Relaxed surfaces of Al5Fe3 (P4/mmm)

Miller indices refer to the conventional cell with roughly a = 3.0 Å, c = 11.2 Å. A slab's termination, or an adsorbate's site, needn't be the most stable one. Unless it was free, the lattice is the bulk crystal's, which may come from another functional.

A (001) slab (10 Al and 6 Fe atoms), relaxed in r2SCAN with the first 4 atoms held:
16
Lattice="4.1956 0 0 0 4.1956 0 0 0 23.7975" pbc="T T F"
Al 0 0 11.367
Al 2.098 2.098 11.367
Fe 2.098 0 12.605
Fe 0 2.098 12.605
Al 2.098 0 7.082
Al 0 2.098 7.082
Fe 0 0 8.338
Fe 2.098 2.098 8.338
Al 2.098 0 9.695
Al 0 2.098 9.695
Al 0 0 14.031
Al 2.098 2.098 14.031
Fe 2.098 0 15.522
Fe 0 2.098 15.522
Al 0 0 16.721
Al 2.098 2.098 16.721
